Relaxed structures from a DFT study of one HCl molecule in fluorosilicate glass (SiOF) with 7% F (modelled as Si36F8O68)

They can include metastable forms, forms that only their symmetry keeps from distorting, and reference structures, such as a clean host or a free molecule. Many lattices were held, and may come from another functional. Learned potentials proposed many of the starting structures, and made any amorphous part.

A cell of the film with one added HCl (1 Cl, 8 F, 1 H, 68 O and 36 Si atoms), relaxed in r2SCAN+rVV10:
114
Lattice="11.8931 -0.1358 -0.2051 -0.1372 11.8298 0.1637 -0.206 0.1629 12.0272" pbc="T T T"
F 10.109 0.384 0.028
O 5.893 3.306 0.027
O 11.088 3.767 0.211
F 3.346 -0.004 0.633
Si 0.644 3.236 0.671
O 0.476 1.636 0.85
O 7.173 7.987 0.8
O 6.113 5.607 1.296
O 2.322 7.06 1.326
H 8.459 11.549 1.299
Si 5.593 4.076 1.415
O 4.004 4.029 1.76
O 1.314 3.927 1.947
Si 6.587 7.011 1.939
Cl 7.638 11.247 2.242
Si 3.36 11.476 2.325
O 4.247 10.137 2.457
O 6.421 3.329 2.583
O 5.291 7.713 2.592
Si 2.705 4.101 2.742
O 4.21 0.901 2.892
F 9.829 2.111 2.86
Si 2.093 6.979 2.921
O 1.9 11.227 2.938
O 11.577 0.29 3.085
O 7.721 6.762 3.07
O 0.52 7.15 3.245
Si 4.398 8.802 3.359
O 2.651 5.553 3.451
O -0.145 9.686 3.536
O 2.936 8.167 3.641
O 2.734 2.903 3.827
Si 0.581 11.085 3.843
Si 10.531 1.173 3.922
Si 11.579 8.067 3.94
O 10.026 7.661 3.976
Si 3.837 1.781 4.209
Si 6.54 3.012 4.151
O 7.568 1.822 4.421
Si 8.491 7.375 4.358
O 9.496 0.188 4.695
O 5.119 2.57 4.757
O 7.745 8.731 4.807
O 5.099 9.17 4.768
O 7.024 4.332 4.929
O 11.267 2.104 4.994
O 6.81 11.13 5.118
Si 7.992 0.5 5.209
O 3.318 0.784 5.345
Si 6.519 9.577 5.402
O 0.953 11.243 5.418
O 8.437 6.367 5.628
O 0.368 8.22 5.602
F 9.494 4.015 5.714
Si 8.152 4.82 5.958
Si 2.051 0.306 6.216
O 0.572 4.129 6.527
Si 0.062 2.595 6.603
O 7.987 0.779 6.797
O 1.322 1.609 6.809
F 6.415 9.326 6.962
Si 0.223 8.113 7.19
O 10.726 8.71 7.409
O 7.716 4.49 7.466
O 2.683 5.445 7.485
Si 1.077 5.18 7.63
O 0.235 6.549 7.562
O 2.472 11.252 7.587
O 10.963 2.268 7.655
F 11.302 11.198 7.763
O 1.453 8.829 7.954
O 5.189 4.718 8.143
Si 8.238 0.084 8.221
O 8.875 10.485 8.197
Si 10.399 9.994 8.319
Si 3.86 5.502 8.605
Si 2.292 10.051 8.62
Si 6.694 4.565 8.71
F 9.403 6.721 8.696
O 4.274 7.024 8.889
O 3.757 9.54 9.036
O 9.134 1.077 9.116
Si 10.421 2.051 9.142
O 0.832 4.532 9.099
O 6.708 11.688 9.163
O 6.782 3.246 9.643
O 7.126 5.854 9.606
O 9.989 3.47 9.788
O 10.845 9.743 9.849
Si 4.227 8.269 9.904
O 3.279 4.847 9.983
Si 8.519 6.586 9.999
O 1.505 10.53 9.951
O 11.478 1.312 10.14
Si 1.719 4.787 10.426
O 5.667 8.504 10.543
O 8.244 8.062 10.566
Si 6.395 11.626 10.748
Si 0.315 10.051 10.927
F 4.854 11.34 10.939
O 9.332 5.684 11.062
O 1.264 6.191 11.09
O 3.181 7.997 11.107
Si 6.905 2.813 11.209
Si 9.631 4.103 11.24
O 6.865 1.2 11.299
Si 7.022 8.785 11.349
O 7.241 10.393 11.386
O 1.449 3.595 11.452
Si 11.439 0.676 11.631
O 0.682 8.672 11.67
O 8.311 3.357 11.812
Si 1.812 7.527 11.808
O 0.056 11.179 12.054

A cell of the film with one added HCl (1 Cl, 8 F, 1 H, 68 O and 36 Si atoms), relaxed in r2SCAN+rVV10:
114
Lattice="11.8931 -0.1358 -0.2051 -0.1372 11.8298 0.1637 -0.206 0.1629 12.0272" pbc="T T T"
F 10.119 0.366 -0.022
O 5.907 3.232 0.018
O 11.128 3.702 0.156
Si 0.682 3.17 0.625
F 3.17 11.726 0.738
O 0.52 1.568 0.766
O 7.143 7.965 0.825
O 6.115 5.551 1.234
O 2.369 6.964 1.283
Si 5.599 4.022 1.39
O 4.012 3.981 1.741
O 1.326 3.822 1.937
Si 6.574 6.936 1.922
Si 3.353 11.373 2.261
O 4.266 10.044 2.371
O 6.429 3.312 2.581
O 5.274 7.601 2.603
F 9.902 2.051 2.742
Si 2.715 4.033 2.725
O 4.187 0.81 2.825
Si 2.09 6.911 2.871
O 1.918 11.073 2.907
O 7.713 6.662 3.042
O 11.677 0.263 3.071
O 0.508 7.103 3.146
Si 4.383 8.729 3.312
O 11.694 9.489 3.308
O 2.627 5.488 3.431
O 2.916 8.108 3.598
Si 10.574 1.137 3.839
O 2.786 2.843 3.819
Si 0.597 10.987 3.814
O 10.018 7.563 3.943
Si 11.567 7.986 3.882
Si 6.562 2.965 4.141
Si 3.86 1.682 4.161
Si 8.474 7.314 4.316
O 7.662 1.829 4.386
O 9.515 0.122 4.543
O 5.172 2.408 4.722
O 7.734 8.696 4.697
O 5.083 9.144 4.712
O 6.83 11.118 4.811
O 11.232 2.089 4.945
O 6.98 4.282 4.96
Si 8.019 0.435 5.083
Si 6.528 9.598 5.25
O 3.322 0.68 5.286
O 0.98 11.099 5.395
O 0.391 8.099 5.527
F 9.492 4.029 5.645
O 8.382 6.351 5.618
Si 8.14 4.796 5.947
Si 2.051 0.218 6.158
Si 0.074 2.554 6.538
O 0.634 4.071 6.476
O 7.96 0.553 6.689
O 1.302 1.523 6.706
F 6.475 9.496 6.829
Si 0.265 8.036 7.119
O 10.778 8.65 7.332
O 7.77 4.456 7.468
O 2.735 5.407 7.45
O 0.281 6.483 7.532
O 10.988 2.249 7.599
Si 1.133 5.117 7.59
O 2.489 11.227 7.58
O 1.508 8.773 7.849
F 11.32 11.128 7.759
O 5.243 4.71 8.121
O 8.905 10.372 8.188
Si 10.434 9.897 8.286
Si 8.111 11.793 8.321
H 3.477 0.8 8.599
Si 3.908 5.488 8.574
Si 2.311 9.977 8.574
Si 6.738 4.543 8.706
F 9.423 6.762 8.696
O 4.324 7.015 8.838
O 9.138 1.024 8.976
O 3.784 9.511 9.007
Si 10.424 1.993 9.073
O 0.892 4.465 9.058
Cl 3.752 1.896 9.216
O 6.754 11.583 9.166
O 6.821 3.228 9.636
O 7.166 5.837 9.597
O 9.982 3.395 9.75
O 10.88 9.601 9.806
Si 4.271 8.242 9.877
O 1.511 10.44 9.898
O 3.326 4.871 9.969
Si 8.556 6.564 10.004
O 11.476 1.241 10.063
Si 1.762 4.755 10.39
O 5.709 8.489 10.518
O 8.275 8.017 10.627
Si 6.446 11.574 10.757
Si 0.331 9.974 10.896
O 9.389 5.631 11.02
O 1.276 6.165 11.026
F 4.91 11.262 10.957
O 3.221 7.95 11.072
Si 6.933 2.771 11.194
Si 9.659 4.044 11.203
O 6.906 1.16 11.278
O 1.509 3.578 11.435
Si 7.042 8.756 11.373
O 7.272 10.359 11.455
Si 11.435 0.624 11.564
O 0.733 8.631 11.682
O 8.33 3.336 11.802
Si 1.852 7.473 11.773
O 0.047 11.122 11.988

A cell of the film with one added HCl (1 Cl, 8 F, 1 H, 68 O and 36 Si atoms), relaxed in r2SCAN+rVV10:
114
Lattice="11.8931 -0.1358 -0.2051 -0.1372 11.8298 0.1637 -0.206 0.1629 12.0272" pbc="T T T"
F 10.063 0.402 0.048
O 5.909 3.293 0.06
O 11.098 3.856 0.307
F 3.155 0.3 0.629
Si 0.625 3.264 0.776
O 7.383 7.945 0.769
O 0.408 1.67 0.888
O 6.216 5.597 1.281
O 2.193 6.944 1.315
Si 5.623 4.096 1.431
O 4.03 4.112 1.769
Si 6.658 7.029 1.876
O 4.155 10.186 2.049
O 1.339 3.869 2.078
Si 3.293 11.546 2.229
O 5.29 7.78 2.296
O 6.416 3.352 2.627
F 9.979 2.167 2.796
Si 2.763 4.129 2.797
O 4.207 0.85 2.918
Si 2.083 6.989 2.911
Si 4.423 8.914 3.012
O 1.923 11.149 2.957
O 7.67 6.85 3.126
O 11.722 0.366 3.153
O 0.548 7.205 3.344
O 11.709 9.584 3.435
O 2.673 5.596 3.492
O 3.002 8.233 3.462
Si 10.622 1.25 3.909
O 2.914 2.958 3.899
Si 0.627 11.083 3.905
Si 11.572 8.094 4.042
O 10.024 7.653 4.068
Si 6.606 3.077 4.195
Si 3.928 1.745 4.252
O 5.191 9.443 4.321
Si 8.453 7.484 4.398
O 7.802 2.052 4.487
O 9.561 0.239 4.608
O 7.787 8.915 4.731
O 6.87 11.364 4.744
O 5.279 2.408 4.806
O 11.257 2.192 5.033
O 6.944 4.452 4.96
Si 8.075 0.61 5.13
Si 6.527 9.837 5.11
H 3.281 7.992 5.243
O 3.356 0.794 5.4
O 1.036 11.203 5.47
F 9.47 4.251 5.665
O 8.278 6.532 5.703
O 0.378 8.238 5.698
Si 8.086 4.956 5.979
Si 2.095 0.302 6.271
Cl 3.833 7.844 6.399
Si 0.085 2.624 6.639
O 0.612 4.151 6.573
O 7.966 0.659 6.736
F 6.288 9.739 6.67
O 1.318 1.6 6.818
Si 0.226 8.119 7.291
O 7.71 4.523 7.479
O 10.698 8.68 7.478
O 2.71 5.376 7.62
O 10.987 2.317 7.693
Si 1.102 5.165 7.716
O 0.293 6.555 7.657
F 11.287 11.187 7.742
O 2.51 11.268 7.663
O 1.382 8.896 8.1
Si 8.234 0.076 8.21
O 5.207 4.705 8.235
O 8.875 10.478 8.256
Si 10.402 9.996 8.355
Si 3.879 5.458 8.738
F 9.444 6.646 8.684
Si 2.305 10.082 8.714
Si 6.726 4.573 8.757
O 9.116 1.132 9.048
O 4.28 6.968 9.102
O 3.75 9.513 9.135
Si 10.42 2.075 9.169
O 0.828 4.473 9.163
O 6.73 11.703 9.209
O 7.158 5.869 9.641
O 6.849 3.256 9.687
O 10.008 3.476 9.872
O 10.878 9.795 9.88
Si 8.56 6.6 9.993
Si 4.241 8.273 10.037
O 1.545 10.61 10.046
O 3.291 4.761 10.091
O 11.452 1.294 10.162
Si 1.717 4.777 10.48
O 8.288 8.113 10.468
O 5.697 8.533 10.635
Si 6.457 11.651 10.805
O 1.282 6.254 10.989
Si 0.33 10.107 10.98
F 4.914 11.377 11.026
O 9.363 5.733 11.093
Si 6.95 2.832 11.257
Si 9.655 4.151 11.308
O 3.213 8.049 11.265
Si 7.109 8.807 11.343
O 6.936 1.221 11.355
O 7.295 10.415 11.452
O 1.433 3.656 11.571
Si 11.386 0.695 11.671
O 0.684 8.709 11.7
Si 1.789 7.541 11.814
O 8.327 3.423 11.885
O 0.036 11.209 12.122

A cell of the film with one added HCl (1 Cl, 8 F, 1 H, 68 O and 36 Si atoms), relaxed in r2SCAN+rVV10:
114
Lattice="12.0532 0.0236 -0.2607 0.0233 12.0602 -0.1696 -0.2632 -0.1715 11.6149" pbc="T T T"
O 5.709 3.699 -0.162
Si 4.107 11.311 -0.076
O 10.83 2.651 0.119
O 3.189 7.342 0.066
H 1.276 11.676 0.298
O 11.052 8.487 0.447
O 8.937 0.844 0.457
O 5.597 11.116 0.534
O 7.09 7.154 0.651
O 3.535 2.591 0.92
O 3.114 0.042 1.135
Si 4.704 3.715 1.089
Si 9.856 1.94 1.211
O 4.027 5.148 1.242
Si 3.354 6.586 1.476
Si 2.953 1.454 1.916
O 8.825 2.981 1.895
Si 10.666 8.411 2.007
O 1.87 6.487 2.079
Si 7.854 7.031 2.072
Si 6.09 11.264 2.058
O 1.399 1.651 2.249
O 8.38 5.517 2.232
O 9.107 8.039 2.168
F 7.445 10.482 2.237
O 10.808 1.298 2.33
O 5.542 3.307 2.43
O 4.299 7.36 2.543
O 6.298 0.753 2.608
O 11.559 7.257 2.715
O 10.979 9.861 2.652
O 4.916 10.621 2.946
Si 8.884 4.19 2.961
Si 0.204 1.337 3.293
O 3.856 1.486 3.279
Si 5.423 1.938 3.299
O 6.818 7.331 3.271
Si 0.932 6.591 3.377
O 10.406 4.339 3.453
Si 5.305 7.335 3.814
O 0.445 11.927 3.754
O 0.799 5.087 3.947
Si 11.501 10.732 3.906
O 2.71 9.824 4.224
O 7.974 3.859 4.261
Si 11.758 4.086 4.278
Si 4.303 10.074 4.321
O 0.192 2.529 4.392
O 1.613 7.489 4.537
O 5.031 8.676 4.68
O 10.232 11.381 4.66
O 6.027 2.176 4.778
O 5.041 6.091 4.829
O 8.583 1.391 4.996
Si 7.537 2.611 5.172
Si 1.685 8.975 5.167
O 0.261 9.725 5.155
F 7.424 10.05 5.517
O 4.566 11.161 5.474
Si 9.596 0.427 5.808
O 11.543 4.444 5.842
F 11.334 7.034 6.034
F 10.745 1.317 6.43
Si 4.772 5.896 6.414
O 3.66 4.718 6.649
F 7.541 3.019 6.696
O 2.186 8.892 6.698
Si 11.862 5.729 6.763
Si 7.645 10.701 6.948
O 8.856 11.756 6.851
O 4.19 7.237 7.086
Si 4.751 11.2 7.071
O 6.131 5.513 7.181
O 1.392 5.907 7.279
O 6.313 11.508 7.373
Si 3.406 8.503 7.683
O 3.78 0.307 7.812
Si 2.505 4.843 7.772
O 4.411 9.773 7.751
O 7.999 9.514 7.979
O 1.723 3.474 8.116
O 8.498 5.571 8.223
O 11.135 5.557 8.17
Si 6.935 5.322 8.562
F 3.217 5.34 9.105
Si 9.838 5.508 9.114
O 6.681 3.85 9.171
O 2.908 8.17 9.181
Si 3.611 0.985 9.265
O 4.531 2.312 9.324
O 11.722 2.451 9.273
Si 1.237 2.731 9.472
Si 8.414 9.714 9.539
O 2.073 1.365 9.571
O 9.295 1.524 9.653
O 6.518 6.393 9.692
O 9.979 9.364 9.746
O 9.813 4.133 9.934
O 8.079 11.252 9.868
Si 10.37 2.639 10.131
Si 5.881 2.799 10.079
O 9.924 6.746 10.149
F 0.126 8.002 10.164
O 4.063 -0.094 10.361
O 6.779 1.492 10.391
Si 8.183 0.712 10.523
Si 10.712 8.122 10.481
O 7.601 8.711 10.483
F 1.564 3.697 10.691
Si 3.473 8.306 10.689
O 5.079 8.258 10.714
Si 6.518 7.563 10.792
O 3.07 9.763 11.267
Cl -0.091 11.345 11.267

A cell of the film with one added HCl (1 Cl, 8 F, 1 H, 68 O and 36 Si atoms), relaxed in r2SCAN+rVV10:
114
Lattice="12.0532 0.0236 -0.2607 0.0233 12.0602 -0.1696 -0.2632 -0.1715 11.6149" pbc="T T T"
Si 4.099 11.306 -0.084
O 10.885 2.594 0.105
O 3.171 7.357 0.075
O 8.956 0.839 0.448
O 11.112 8.485 0.47
O 5.587 11.054 0.526
O 7.09 7.165 0.642
O 3.497 2.605 0.909
O 3.149 0.042 1.142
Si 4.674 3.718 1.073
Si 9.88 1.93 1.202
O 4.01 5.157 1.238
Si 3.344 6.594 1.48
Si 2.933 1.445 1.896
O 8.865 3.003 1.852
Si 10.677 8.417 2.022
Si 6.07 11.253 2.045
O 1.858 6.494 2.079
Si 7.86 7.038 2.058
O 9.115 8.045 2.144
O 1.379 1.636 2.238
O 8.392 5.526 2.216
F 7.437 10.494 2.247
O 10.807 1.273 2.333
O 5.524 3.305 2.404
O 4.295 7.36 2.549
O 6.259 0.753 2.567
O 10.967 9.874 2.665
O 11.557 7.266 2.75
Si 8.889 4.194 2.94
O 4.91 10.617 2.956
Si 0.205 1.325 3.3
O 3.825 1.506 3.271
Si 5.394 1.938 3.273
O 6.825 7.334 3.26
Si 0.931 6.583 3.385
O 10.398 4.346 3.471
Si 5.314 7.334 3.81
O 0.445 11.924 3.78
O 0.797 5.076 3.942
Si 11.499 10.731 3.928
O 7.955 3.842 4.215
Si 11.755 4.082 4.284
O 2.722 9.81 4.26
Si 4.315 10.07 4.335
O 0.183 2.525 4.392
O 1.631 7.466 4.545
O 5.046 8.67 4.685
O 10.241 11.379 4.7
O 6.006 2.17 4.75
O 5.06 6.084 4.822
O 8.556 1.369 4.948
Si 7.521 2.597 5.131
O 0.257 9.693 5.149
Si 1.685 8.952 5.17
F 7.428 10.053 5.539
O 4.58 11.157 5.487
Si 9.575 0.446 5.805
O 11.554 4.45 5.848
F 11.372 7.045 6.07
F 10.685 1.397 6.406
Si 4.793 5.89 6.407
O 3.694 4.7 6.649
F 7.538 3.015 6.654
O 2.138 8.856 6.722
Si 11.89 5.723 6.778
O 8.82 11.805 6.854
Si 7.648 10.71 6.967
O 4.181 7.226 7.066
Si 4.737 11.189 7.087
O 6.16 5.535 7.177
O 1.423 5.889 7.284
O 6.297 11.473 7.416
Si 3.39 8.476 7.684
O 4.372 9.758 7.748
O 3.763 0.296 7.822
Si 2.537 4.821 7.769
H 0.515 9.916 7.881
O 8.056 9.528 7.987
O 1.745 3.456 8.106
O 8.531 5.553 8.234
O 11.169 5.556 8.19
Cl 0.182 11.099 8.255
Si 6.961 5.328 8.559
F 3.25 5.311 9.104
Si 9.868 5.512 9.132
O 6.692 3.859 9.167
O 2.888 8.131 9.176
Si 3.622 0.987 9.273
O 4.552 2.309 9.29
O 11.732 2.424 9.251
Si 1.244 2.739 9.471
O 2.1 1.395 9.626
O 9.287 1.551 9.648
Si 8.42 9.741 9.558
O 6.551 6.406 9.683
O 9.977 9.407 9.833
O 8.06 11.278 9.859
O 9.865 4.147 9.973
Si 10.392 2.635 10.125
Si 5.878 2.814 10.071
F 0.123 8.052 10.145
O 9.939 6.768 10.15
O 4.096 -0.083 10.367
O 6.782 1.52 10.416
Si 8.181 0.732 10.521
Si 10.721 8.141 10.504
O 7.58 8.74 10.48
F 1.516 3.747 10.669
O 5.064 8.235 10.694
Si 3.459 8.302 10.68
Si 6.515 7.574 10.783
O 3.054 9.77 11.218
O 5.408 3.547 11.43

A cell of the film with one added HCl (1 Cl, 8 F, 1 H, 68 O and 36 Si atoms), relaxed in r2SCAN+rVV10:
114
Lattice="12.0532 0.0236 -0.2607 0.0233 12.0602 -0.1696 -0.2632 -0.1715 11.6149" pbc="T T T"
O 5.625 3.723 -0.168
Si 4.099 11.267 -0.071
O 3.152 7.313 0.033
O 10.89 2.631 0.13
O 8.953 0.891 0.472
O 11.054 8.497 0.461
O 5.587 11.02 0.536
O 7.179 7.083 0.553
O 3.485 2.553 0.913
Si 4.626 3.702 1.09
O 3.138 -0.009 1.157
Si 9.881 1.976 1.231
O 3.925 5.121 1.255
Si 3.27 6.572 1.454
Si 2.922 1.398 1.907
O 8.88 3.056 1.888
O 1.764 6.505 2.008
Si 7.845 7.047 2.027
Si 10.639 8.434 2.019
Si 6.082 11.258 2.047
O 9.071 8.089 2.147
O 1.371 1.6 2.25
O 8.394 5.559 2.291
F 7.464 10.529 2.251
O 10.8 1.306 2.36
O 5.479 3.309 2.425
O 6.251 0.769 2.535
O 4.185 7.342 2.547
O 11.499 7.267 2.743
O 10.976 9.882 2.658
Si 8.883 4.223 3.007
O 4.935 10.632 2.976
O 6.716 7.399 3.114
Si 0.199 1.338 3.326
O 3.814 1.469 3.28
Si 5.377 1.926 3.274
Si 0.888 6.604 3.35
O 10.375 4.349 3.583
Si 5.253 7.336 3.766
O 0.412 11.941 3.822
O 0.784 5.097 3.916
Si 11.487 10.724 3.94
O 7.914 3.835 4.246
O 2.697 9.851 4.223
Si 11.778 4.105 4.317
Si 4.294 10.077 4.331
O 0.208 2.55 4.404
O 1.624 7.496 4.478
O 4.991 8.655 4.667
O 10.204 11.338 4.702
O 5.992 2.132 4.754
O 5.072 6.074 4.782
O 8.558 1.367 4.94
Si 7.499 2.574 5.143
Si 1.689 8.965 5.148
O 0.258 9.705 5.166
Cl 8.591 7.102 5.488
F 7.387 10.12 5.533
O 4.56 11.142 5.503
Si 9.566 0.432 5.792
O 11.661 4.484 5.888
F 11.586 7.102 6.084
F 10.718 1.346 6.377
Si 4.82 5.866 6.368
H 8.649 6.34 6.53
O 3.716 4.678 6.619
F 7.514 2.957 6.676
O 2.216 8.838 6.668
O 8.816 11.827 6.866
Si 7.626 10.747 6.971
O 6.184 5.465 7.13
Si -0.062 5.737 7.077
O 4.245 7.198 7.064
Si 4.73 11.176 7.099
O 1.51 5.88 7.411
O 6.282 11.519 7.424
Si 3.432 8.449 7.658
O 3.731 0.26 7.845
Si 2.619 4.773 7.801
O 4.418 9.733 7.76
O 8.027 9.569 7.994
O 1.805 3.417 8.126
O 8.536 5.492 8.205
O 11.163 5.621 8.174
Si 6.947 5.306 8.536
F 3.402 5.213 9.116
Si 9.876 5.535 9.123
O 2.929 8.093 9.149
O 6.657 3.87 9.198
Si 3.608 0.956 9.293
O 4.53 2.286 9.307
O 11.74 2.456 9.27
Si 1.264 2.716 9.486
O 2.073 1.339 9.635
O 6.574 6.462 9.585
Si 8.412 9.782 9.559
O 9.282 1.603 9.674
O 9.977 9.448 9.811
O 8.074 11.319 9.877
O 9.898 4.191 9.991
Si 5.844 2.816 10.095
O 9.882 6.814 10.107
Si 10.403 2.671 10.151
F 0.102 8.05 10.164
O 4.094 -0.102 10.391
O 6.771 1.541 10.44
Si 8.181 0.773 10.545
Si 10.691 8.167 10.492
O 7.573 8.778 10.48
F 1.57 3.719 10.68
Si 6.542 7.572 10.748
O 5.073 8.196 10.73
Si 3.47 8.265 10.662
O 3.06 9.733 11.202

A cell of the film with one added HCl (1 Cl, 8 F, 1 H, 68 O and 36 Si atoms), relaxed in r2SCAN+rVV10:
114
Lattice="12.0532 0.0236 -0.2607 0.0233 12.0602 -0.1696 -0.2632 -0.1715 11.6149" pbc="T T T"
Si 3.618 11.322 -0.219
O 3.212 7.195 0.023
O 10.944 2.635 0.079
O 5.114 11.504 0.341
O 9.041 0.87 0.508
O 11.32 8.436 0.574
O 7.166 7.078 0.658
O 3.551 2.476 0.772
O 2.595 0.079 0.932
Si 4.636 3.654 1.039
Si 9.971 1.992 1.212
F 7.131 10.35 1.205
O 3.856 5.009 1.34
Si 3.343 6.521 1.486
Si 5.919 11.247 1.692
Si 2.862 1.425 1.789
O 8.935 3.05 1.848
O 1.878 6.58 2.15
Si 7.96 7.049 2.063
O 9.201 8.089 2.1
Si 10.776 8.456 2.094
O 1.45 1.959 2.332
O 5.529 3.185 2.321
O 8.528 5.563 2.273
O 6.391 0.625 2.418
O 10.906 1.369 2.355
O 4.406 7.262 2.462
O 11.037 9.95 2.695
O 4.952 10.5 2.738
H 8.696 11.182 2.765
O 11.603 7.333 2.914
O 3.913 1.245 3.043
Si 8.946 4.2 2.978
Si 5.463 1.771 3.116
Si 0.3 1.443 3.336
O 6.918 7.339 3.257
O 10.442 4.323 3.544
Si 0.99 6.64 3.488
O 0.677 11.981 3.6
Cl 8.112 10.565 3.726
Si 5.388 7.301 3.751
Si 11.705 10.853 3.874
O 0.836 5.125 4.036
O 7.947 3.811 4.193
O 2.827 9.878 4.247
Si 4.431 10.072 4.2
Si 11.793 4.121 4.378
O 0.207 2.546 4.531
O 6.056 2.007 4.601
O 1.728 7.53 4.622
O 5.09 8.653 4.574
O 10.61 11.715 4.667
O 5.123 6.083 4.798
O 8.638 1.421 5.066
Si 7.495 2.56 5.098
O 0.397 9.812 5.13
Si 1.807 9.04 5.2
O 4.84 11.155 5.322
Si 9.668 0.461 5.856
O 11.539 4.536 5.919
F 7.312 9.493 5.895
F 11.239 7.127 6.049
Si 4.782 5.945 6.375
F 7.322 3.02 6.597
O 3.587 4.841 6.577
F 10.586 1.394 6.744
O 8.972 11.476 6.663
Si 11.802 5.857 6.81
O 2.246 9.002 6.752
Si 4.933 11.211 6.936
O 4.217 7.309 7.005
Si 7.75 10.513 7.027
O 6.094 5.54 7.21
O 1.33 6.104 7.309
O 6.484 11.471 7.343
O 3.956 0.343 7.615
Si 2.446 5.001 7.709
Si 3.505 8.577 7.676
O 4.541 9.816 7.654
O 1.607 3.658 7.986
O 11.05 5.685 8.206
O 8.205 9.505 8.182
O 8.41 5.645 8.39
Si 6.833 5.354 8.63
Si 3.508 0.897 9.064
O 1.976 1.396 9.094
O 6.567 3.844 9.149
F 3.196 5.405 9.05
O 11.678 2.528 9.181
Si 9.795 5.595 9.207
O 3.08 8.216 9.189
Si 1.192 2.774 9.269
O 4.501 2.121 9.428
O 9.271 1.576 9.685
O 6.336 6.435 9.731
Si 8.457 9.761 9.75
O 3.504 11.705 9.899
O 9.82 4.197 9.998
O 8.032 11.295 9.996
Si 10.376 2.69 10.112
Si 5.819 2.782 10.1
F 0.126 8.075 10.141
O 10.01 9.49 10.114
O 9.938 6.825 10.256
O 6.796 1.564 10.527
O 7.586 8.693 10.548
Si 8.192 0.765 10.605
F 1.652 3.574 10.563
Si 10.782 8.161 10.618
Si 3.469 8.27 10.758
Si 6.48 7.577 10.867
O 5.071 8.345 10.951
O 5.349 3.629 11.393
O 2.847 9.629 11.381

A cell of the film with one added HCl (1 Cl, 8 F, 1 H, 68 O and 36 Si atoms), relaxed in r2SCAN+rVV10:
114
Lattice="12.0532 0.0236 -0.2607 0.0233 12.0602 -0.1696 -0.2632 -0.1715 11.6149" pbc="T T T"
O 5.78 3.65 -0.146
O 10.958 2.684 -0.02
Si 4.026 11.309 -0.015
O 3.091 7.329 0.198
O 8.939 1.089 0.281
O 11.197 8.371 0.515
O 7.287 7.368 0.665
O 5.48 11.023 0.665
H 8.951 11.74 0.688
O 3.525 2.698 0.989
O 3.082 0.143 1.133
Si 9.97 2.054 1.099
Si 4.796 3.707 1.123
Cl 8.9 10.502 1.117
O 4.261 5.203 1.293
Si 3.462 6.571 1.573
O 9.004 3.078 1.859
Si 2.951 1.522 1.954
O 10.868 1.234 2.144
O 8.387 5.545 2.14
Si 7.952 7.096 2.108
Si 10.837 8.292 2.082
Si 5.784 11.136 2.239
O 1.411 1.725 2.344
O 9.277 7.98 2.339
O 5.666 3.193 2.404
O 2.089 6.31 2.354
O 4.424 7.475 2.506
O 11.688 7.073 2.71
O 11.271 9.696 2.741
O 6.244 0.579 2.76
F 6.814 10.073 2.774
Si 8.933 4.278 2.934
O 4.406 10.753 2.99
Si 0.173 1.315 3.288
O 3.862 1.549 3.317
Si 5.455 1.882 3.342
O 6.91 7.343 3.315
O 10.415 4.497 3.513
Si 1.03 6.492 3.544
Si 5.384 7.436 3.809
O 0.414 11.925 3.793
Si 11.515 10.7 3.968
O 7.962 3.93 4.179
O 0.857 5.012 4.175
O -0.003 2.485 4.396
Si 11.704 4.065 4.369
Si 4.171 10.114 4.442
O 10.14 11.35 4.529
O 5.056 8.777 4.646
O 2.608 9.826 4.622
O 1.546 7.5 4.696
O 6.095 2.185 4.797
O 5.053 6.192 4.809
O 8.711 1.529 4.889
Si 7.601 2.684 5.123
Si 1.528 8.941 5.432
O 0.15 9.779 5.385
F 7.437 9.949 5.531
O 4.634 11.196 5.539
Si 9.59 0.437 5.693
O 11.45 4.354 5.947
F 11.336 6.957 5.948
F 10.819 1.167 6.37
Si 4.729 5.985 6.377
F 7.643 3.11 6.642
O 3.664 4.754 6.557
O 8.729 11.868 6.702
Si 11.816 5.692 6.779
Si 7.691 10.661 6.919
O 4.043 7.286 7.025
O 1.912 8.786 6.989
Si 4.753 11.152 7.142
O 6.075 5.685 7.202
O 1.347 5.816 7.302
O 6.324 11.295 7.497
Si 2.532 4.796 7.707
Si 3.273 8.465 7.796
O 4.229 9.768 7.782
O 3.854 0.317 7.871
O 8.306 9.567 7.923
O 1.844 3.374 8.029
O 11.057 5.688 8.175
O 8.41 5.672 8.275
Si 6.842 5.429 8.592
F 3.259 5.292 9.032
O 11.752 2.551 9.125
O 6.55 3.927 9.096
Si 9.771 5.601 9.126
Si 3.601 0.956 9.323
O 2.942 8.06 9.312
O 4.432 2.341 9.396
Si 1.29 2.706 9.395
O 9.346 1.628 9.49
Si 8.488 9.781 9.525
O 2.034 1.293 9.575
O 6.422 6.425 9.788
O 8.17 11.345 9.781
O 9.8 4.199 9.902
O 10.007 9.422 9.938
Si 10.42 2.727 10.005
Si 5.834 2.84 10.026
F 0.106 7.992 10.143
O 6.783 1.537 10.163
O 9.859 6.804 10.196
Si 8.21 0.832 10.321
O 7.454 8.812 10.254
O 4.076 -0.115 10.419
F 1.62 3.684 10.602
Si 10.732 8.12 10.554
Si 6.504 7.658 10.827
Si 3.425 8.287 10.831
O 5.027 8.255 10.947
O 2.969 9.77 11.306
